Relaxed structures: Cmcm YGe(010) on Fm-3m SrO(100)

4 cells of YGe(010) on 5 of SrO(100), with [100] along [01-3]; the film is strained by +3.2% and −4.8% in the plane and +0.8% along its normal. The learned potential PET-MAD placed the film on the substrate, for up to three pairs of terminations. DFT then relaxed up to 6 Å on each side of the interface, with the rest of the substrate held and the rest of the film rigid, and the same atoms of each slab alone.

The interface (24 Ge, 35 O, 35 Sr and 24 Y atoms), relaxed in r2SCAN+rVV10:
118
Lattice="3.6408 7.2816 0 -7.2816 3.6408 0 0 0 44.8" pbc="T T F"
Sr 0 0 6.513
Sr -3.641 3.641 6.513
Sr 0 3.641 6.513
Sr -3.641 7.282 6.513
Sr 0 7.282 6.513
O -1.821 1.816 6.583
O -5.462 5.457 6.583
O -1.822 5.457 6.583
O 1.819 5.457 6.583
O -1.822 9.098 6.583
O -0.001 0.001 9.064
Sr -1.82 1.822 9.063
O -3.642 3.642 9.064
O -0.001 3.642 9.064
Sr -5.461 5.463 9.063
Sr -1.82 5.463 9.063
Sr 1.821 5.463 9.063
O -3.642 7.283 9.064
O -0.001 7.283 9.064
Sr -1.82 9.104 9.063
Sr 0 0 11.644
O -1.82 1.82 11.644
Sr -3.641 3.641 11.644
Sr 0 3.641 11.644
O -5.461 5.461 11.644
O -1.82 5.461 11.644
O 1.82 5.461 11.644
Sr -3.641 7.282 11.644
Sr 0 7.282 11.644
O -1.82 9.102 11.644
O 0 0 14.219
Sr -1.82 1.82 14.219
O -3.641 3.641 14.219
O 0 3.641 14.219
Sr -5.461 5.461 14.219
Sr -1.82 5.461 14.219
Sr 1.82 5.461 14.219
O -3.641 7.282 14.219
O 0 7.282 14.219
Sr -1.82 9.102 14.219
Sr 0 0 16.793
O -1.82 1.82 16.793
Sr -3.641 3.641 16.793
Sr 0 3.641 16.793
O -5.461 5.461 16.793
O -1.82 5.461 16.793
O 1.82 5.461 16.793
Sr -3.641 7.282 16.793
Sr 0 7.282 16.793
O -1.82 9.102 16.793
Sr -1.82 9.102 19.308
Sr -1.824 1.869 19.371
O 0.001 3.641 19.362
O -3.636 3.668 19.36
Sr 1.826 5.412 19.372
Sr -5.508 5.458 19.357
Sr -1.773 5.465 19.357
O -3.643 7.255 19.36
O 0.077 7.302 19.376
O 3.566 7.261 19.377
O -1.819 9.102 21.667
O -5.654 5.342 21.838
O -1.623 5.581 21.838
Sr -3.758 3.781 21.877
Sr -3.521 7.141 21.878
Sr 3.556 7.203 21.9
Sr 0.088 7.361 21.898
Sr 0.002 3.641 22.059
O -1.987 2.041 22.194
O 1.99 5.241 22.193
Ge -1.818 9.101 23.791
Y -2.601 2.528 24.579
Y -4.675 8.392 24.581
Y -6.283 4.552 24.82
Y -0.992 6.369 24.817
Ge -3.636 5.457 25.21
Ge 0.003 3.64 25.306
Ge 1.823 7.281 25.386
Ge -1.823 4.542 27.117
Ge -5.459 6.382 27.119
Ge -0.013 8.194 27.061
Ge -3.623 10.008 27.062
Y -0.922 1.807 27.717
Y -4.549 3.601 27.651
Y 0.925 5.474 27.717
Y -2.73 7.319 27.65
Y -1.818 4.55 30.052
Y -5.459 6.37 30.052
Y 0.002 8.191 30.052
Y -3.639 10.011 30.052
Ge -0.908 1.819 30.645
Ge -4.549 3.64 30.645
Ge 0.912 5.46 30.645
Ge -2.729 7.28 30.645
Ge -2.728 2.732 32.457
Ge -6.369 4.553 32.457
Ge -0.908 6.373 32.457
Ge -4.548 8.194 32.457
Y 0.002 3.641 33.048
Y -3.638 5.462 33.048
Y 1.823 7.282 33.048
Y -1.818 9.102 33.048
Y -2.73 2.732 35.436
Y -6.371 4.552 35.436
Y -0.909 6.373 35.436
Y -4.55 8.193 35.436
Ge -0.002 3.643 36.013
Ge -3.642 5.464 36.013
Ge 1.819 7.284 36.013
Ge -1.822 9.104 36.013
Ge -1.82 4.557 37.895
Ge -5.461 6.377 37.895
Ge 0 8.197 37.895
Ge -3.641 10.018 37.895
Y -0.911 1.827 38.35
Y -4.552 3.647 38.35
Y 0.909 5.467 38.35
Y -2.732 7.288 38.35

The strained slab of Cmcm YGe(010) alone (24 Ge and 24 Y atoms), relaxed in r2SCAN+rVV10:
48
Lattice="3.6408 7.2816 0 -7.2816 3.6408 0 0 0 26.88" pbc="T T F"
Y -2.71 2.723 6.674
Y -6.351 4.543 6.674
Y -0.889 6.363 6.674
Y -4.53 8.184 6.674
Ge 0.022 3.632 7.034
Ge -3.619 5.453 7.04
Ge 1.842 7.273 7.04
Ge -1.798 9.093 7.035
Ge -1.808 4.547 9.032
Ge -5.446 6.366 9.032
Ge 0.015 8.186 9.032
Ge -3.628 10.008 9.032
Y -0.895 1.816 9.544
Y -4.537 3.635 9.544
Y 0.925 5.455 9.544
Y -2.715 7.277 9.544
Y -1.806 4.545 11.943
Y -5.447 6.366 11.943
Y 0.014 8.186 11.943
Y -3.627 10.007 11.943
Ge -0.897 1.814 12.536
Ge -4.537 3.635 12.536
Ge 0.924 5.455 12.536
Ge -2.717 7.276 12.536
Ge -2.716 2.728 14.348
Ge -6.357 4.548 14.348
Ge -0.896 6.369 14.348
Ge -4.537 8.189 14.348
Y 0.014 3.637 14.939
Y -3.627 5.457 14.939
Y 1.835 7.277 14.939
Y -1.806 9.098 14.939
Y -2.718 2.727 17.326
Y -6.359 4.548 17.326
Y -0.898 6.368 17.326
Y -4.538 8.188 17.326
Ge 0.01 3.639 17.904
Ge -3.631 5.459 17.904
Ge 1.831 7.279 17.904
Ge -1.81 9.1 17.904
Ge -1.808 4.552 19.786
Ge -5.449 6.372 19.786
Ge 0.012 8.193 19.786
Ge -3.629 10.013 19.786
Y -0.899 1.822 20.241
Y -4.54 3.642 20.241
Y 0.921 5.463 20.241
Y -2.72 7.283 20.241

The interface (24 Ge, 35 O, 35 Sr and 24 Y atoms), relaxed in r2SCAN+rVV10:
118
Lattice="3.6408 7.2816 0 -7.2816 3.6408 0 0 0 46.08" pbc="T T F"
Sr 0 0 6.595
Sr -3.641 3.641 6.595
Sr 0 3.641 6.595
Sr -3.641 7.282 6.595
Sr 0 7.282 6.595
O -1.821 1.816 6.665
O -5.462 5.457 6.665
O -1.822 5.457 6.665
O 1.819 5.457 6.665
O -1.822 9.098 6.665
O -0.001 0.001 9.146
Sr -1.82 1.822 9.145
O -3.642 3.642 9.146
O -0.001 3.642 9.146
Sr -5.461 5.463 9.145
Sr -1.82 5.463 9.145
Sr 1.821 5.463 9.145
O -3.642 7.283 9.146
O -0.001 7.283 9.146
Sr -1.82 9.104 9.145
Sr 0 0 11.726
O -1.82 1.82 11.726
Sr -3.641 3.641 11.726
Sr 0 3.641 11.726
O -5.461 5.461 11.726
O -1.82 5.461 11.726
O 1.82 5.461 11.726
Sr -3.641 7.282 11.726
Sr 0 7.282 11.726
O -1.82 9.102 11.726
O 0 0 14.3
Sr -1.82 1.82 14.3
O -3.641 3.641 14.3
O 0 3.641 14.3
Sr -5.461 5.461 14.3
Sr -1.82 5.461 14.3
Sr 1.82 5.461 14.3
O -3.641 7.282 14.3
O 0 7.282 14.3
Sr -1.82 9.102 14.3
Sr 0 0 16.875
O -1.82 1.82 16.875
Sr -3.641 3.641 16.875
Sr 0 3.641 16.875
O -5.461 5.461 16.875
O -1.82 5.461 16.875
O 1.82 5.461 16.875
Sr -3.641 7.282 16.875
Sr 0 7.282 16.875
O -1.82 9.102 16.875
Sr -1.825 1.823 19.445
Sr -5.456 5.471 19.444
Sr -1.815 5.461 19.393
Sr 1.825 5.451 19.443
Sr -1.807 9.104 19.442
O -7.279 3.643 19.472
O -3.609 3.688 19.48
O -0.04 3.667 19.48
O -0.021 7.237 19.481
O -3.588 7.255 19.481
O -1.854 1.82 21.868
O 1.839 5.423 21.861
O -5.455 5.497 21.863
O -1.777 9.111 21.859
Sr -7.279 3.639 22.013
Sr 0.033 3.548 22.071
Sr -3.726 3.627 22.07
Sr 0.098 7.303 22.061
Sr -3.646 7.373 22.067
O -1.788 5.466 22.698
Y -1.756 5.47 24.814
Ge -0.791 2.734 25.424
Ge -4.492 4.519 25.411
Ge 1.009 6.422 25.399
Ge -2.684 8.215 25.413
Y -3.554 1.831 25.691
Y -5.38 7.293 25.727
Y -7.199 3.652 25.867
Y -4.423 4.575 28.245
Y 0.962 6.368 28.241
Y -2.622 8.171 28.248
Y -0.839 2.771 28.253
Ge -5.372 7.293 28.815
Ge -3.552 1.83 28.864
Ge -7.193 3.651 28.946
Ge -1.73 5.472 29.021
Ge -1.729 0.921 30.702
Ge -5.37 2.741 30.702
Ge 0.091 4.561 30.702
Ge -3.55 6.382 30.702
Y -2.639 3.65 31.293
Y -6.28 5.471 31.293
Y -0.819 7.291 31.293
Y -4.46 9.111 31.293
Y -1.73 0.918 33.681
Y -5.37 2.738 33.681
Y 0.091 4.559 33.681
Y -3.55 6.379 33.681
Ge -2.64 3.648 34.274
Ge -6.281 5.469 34.274
Ge -0.82 7.289 34.274
Ge -4.461 9.109 34.274
Ge -0.825 2.744 36.036
Ge -4.465 4.564 36.036
Ge 0.996 6.385 36.036
Ge -2.645 8.205 36.036
Y -3.556 1.831 36.691
Y -7.197 3.651 36.691
Y -1.735 5.471 36.691
Y -5.376 7.292 36.691
Y -0.83 2.743 39.294
Y -4.471 4.564 39.294
Y 0.99 6.384 39.294
Y -2.651 8.204 39.294
Ge -3.56 1.834 39.505
Ge -7.201 3.654 39.505
Ge -1.74 5.475 39.505
Ge -5.381 7.295 39.505

The strained slab of Cmcm YGe(010) alone (24 Ge and 24 Y atoms), relaxed in r2SCAN+rVV10:
48
Lattice="3.6408 7.2816 0 -7.2816 3.6408 0 0 0 28" pbc="T T F"
Ge -0.796 2.746 6.992
Ge -4.436 4.567 6.992
Ge 1.025 6.387 6.992
Ge -2.616 8.207 6.992
Y -3.527 1.835 7.165
Y -7.167 3.655 7.168
Y -1.706 5.476 7.165
Y -5.347 7.296 7.166
Y -0.793 2.743 9.785
Y -4.434 4.563 9.785
Y 1.028 6.384 9.785
Y -2.613 8.204 9.786
Ge -3.524 1.833 10.438
Ge -7.165 3.653 10.436
Ge -1.703 5.473 10.437
Ge -5.344 7.294 10.438
Ge -1.702 0.923 12.219
Ge -5.342 2.743 12.219
Ge 0.119 4.563 12.219
Ge -3.522 6.384 12.219
Y -2.612 3.652 12.811
Y -6.253 5.472 12.811
Y -0.792 7.293 12.811
Y -4.432 9.113 12.811
Y -1.702 0.92 15.198
Y -5.343 2.74 15.198
Y 0.118 4.561 15.198
Y -3.522 6.381 15.198
Ge -2.613 3.65 15.791
Ge -6.253 5.47 15.791
Ge -0.792 7.291 15.791
Ge -4.433 9.111 15.791
Ge -0.797 2.746 17.553
Ge -4.438 4.566 17.553
Ge 1.023 6.387 17.553
Ge -2.617 8.207 17.553
Y -3.528 1.832 18.208
Y -7.169 3.653 18.208
Y -1.708 5.473 18.208
Y -5.349 7.294 18.208
Y -0.803 2.745 20.811
Y -4.443 4.565 20.811
Y 1.018 6.386 20.811
Y -2.623 8.206 20.811
Ge -3.533 1.836 21.022
Ge -7.173 3.656 21.022
Ge -1.712 5.476 21.022
Ge -5.353 7.297 21.022
